Relaxed structures: ZnSe/Zn0.625Cd0.375S0.125Se0.75Te0.125 on Zn0.625Cd0.375S0.125Se0.75Te0.125(001)

Each layer is strained to the substrate's lattice, and an alloy is one quasirandom cell.

Bulk ZnSe, strained in its (001) plane (ZnSe), relaxed in r2SCAN+rVV10:
{"group": "I-4m2", "cell": {"a": 4.132, "c": 5.401}, "sites": [["Se", "2d", 0, 0.5, 0.75], ["Zn", "2a", 0, 0, 0]]}

Bulk Zn0.625Cd0.375S0.125Se0.75Te0.125, strained in its (001) plane (6 Cd, 2 S, 12 Se, 2 Te and 10 Zn atoms), relaxed in r2SCAN+rVV10:
32
Lattice="8.2632 0 0 0 8.2632 0 0 0 11.6688" pbc="T T T"
Zn 8.211 0.06 0.71
Cd 8.214 4.078 0.689
Zn 4.16 0.131 0.769
Cd 4.145 3.962 0.762
Se 2.054 0.042 2.054
Se 6.189 0.166 2.161
Se 2.037 4.123 2.284
Se 6.194 4.009 2.383
Cd 6.135 6.286 3.696
Cd 2.126 2.014 3.827
Zn 6.135 2.016 3.776
Cd 2.141 6.279 3.77
S 4.282 2.034 5.211
Se 8.125 2.026 5.184
S 4.17 6.226 5.315
Se 8.239 6.228 5.281
Zn 4.21 0.023 6.51
Zn 4.271 4.108 6.452
Zn 8.131 4.095 6.511
Zn 8.23 0.033 6.603
Se 2.097 0.118 7.815
Te 2.078 4.012 7.884
Se 6.203 0.008 7.974
Se 6.197 4.118 8.016
Zn 6.271 6.225 9.339
Zn 2.074 1.931 9.447
Zn 6.202 2.029 9.394
Cd 1.972 6.31 9.406
Se 4.148 1.932 10.78
Se 8.256 1.947 10.791
Te 4.245 6.277 10.951
Se 8.122 6.314 10.952

A superlattice of the two layers (11 Cd, 4 S, 42 Se, 2 Te and 37 Zn atoms), relaxed in r2SCAN:
96
Lattice="8.2632 0 0 0 8.2632 0 0 0 33.7241" pbc="T T T"
Zn 4.158 4.121 0.609
Zn 4.16 0.015 0.663
Zn 8.244 4.12 0.719
Zn 8.242 0.007 0.782
Se 2.096 0.01 2.033
Se 2.095 4.113 1.993
Se 6.171 4.128 2.041
Se 6.169 8.259 2.084
Zn 2.085 2.072 3.375
Zn 6.181 2.073 3.403
Zn 2.086 6.18 3.355
Zn 6.178 6.179 3.4
Se 0.007 2.056 4.719
Se 0.01 6.181 4.71
Se 4.119 6.18 4.747
Se 4.124 2.055 4.753
Zn 0.001 4.117 6.068
Zn 4.119 4.115 6.09
Zn -0.001 8.245 6.07
Zn 4.118 8.245 6.089
Se 2.054 4.116 7.428
Se 6.195 4.117 7.418
Se 2.053 8.249 7.438
Se 6.194 8.249 7.429
Zn 2.051 2.055 8.781
Zn 6.186 2.056 8.776
Zn 2.047 6.174 8.776
Zn 6.178 6.174 8.772
Se 4.119 2.071 10.132
Se 8.251 2.074 10.13
Se 4.115 6.173 10.126
Se 8.246 6.174 10.12
Zn 8.251 8.25 11.44
Zn 4.112 4.125 11.513
Zn 8.252 4.131 11.504
Zn 4.11 8.25 11.455
Se 2.045 8.254 12.79
Se 6.191 8.261 12.775
Se 2.047 4.143 12.878
Se 6.19 4.134 12.865
Zn 2.046 2.033 14.167
Zn 6.211 2.03 14.165
Zn 2.045 6.238 14.208
Zn 6.2 6.238 14.168
Se 4.129 1.967 15.478
Se 8.26 1.975 15.525
Se 4.14 6.312 15.513
Se 8.238 6.308 15.561
Zn 4.138 0.025 16.967
Zn 8.247 0.027 17.022
Cd 4.154 4.123 16.963
Cd 8.24 4.126 17.04
Se 2.087 0.013 18.337
Se 6.168 0.12 18.383
Se 6.164 4.037 18.634
Se 2.097 4.153 18.562
Zn 6.119 2.003 19.98
Cd 6.149 6.293 19.979
Cd 2.163 2.018 20.062
Cd 2.158 6.283 20.073
Se 8.13 2.034 21.381
S 4.303 2.033 21.462
S 4.19 6.23 21.596
Se 8.249 6.229 21.552
Zn 4.28 4.105 22.711
Zn 4.218 0.03 22.771
Zn 8.237 0.061 22.826
Zn 8.139 4.078 22.755
Se 2.097 0.129 24.057
Te 2.083 4.014 24.131
Se 6.221 0.019 24.214
Se 6.21 4.118 24.261
Zn 6.222 2.034 25.631
Zn 6.281 6.23 25.573
Cd 1.978 6.319 25.649
Zn 2.091 1.936 25.692
Se 4.168 1.941 27.017
Se 0.001 1.96 27.03
Te 4.259 6.286 27.187
Se 8.124 6.329 27.189
Zn 8.185 0.079 28.613
Cd 8.209 4.093 28.591
Zn 4.179 0.139 28.672
Cd 4.162 3.97 28.668
Se 2.05 0.058 29.92
Se 6.19 0.182 30.102
Se 2.042 4.129 30.164
Se 6.204 4.002 30.303
Cd 2.133 6.301 31.62
Cd 6.14 6.276 31.616
Cd 2.103 2.013 31.694
Zn 6.135 2.037 31.74
S 4.23 2.041 33.117
Se 8.159 2.036 33.132
Se 0.003 6.224 33.167
S 4.136 6.226 33.183
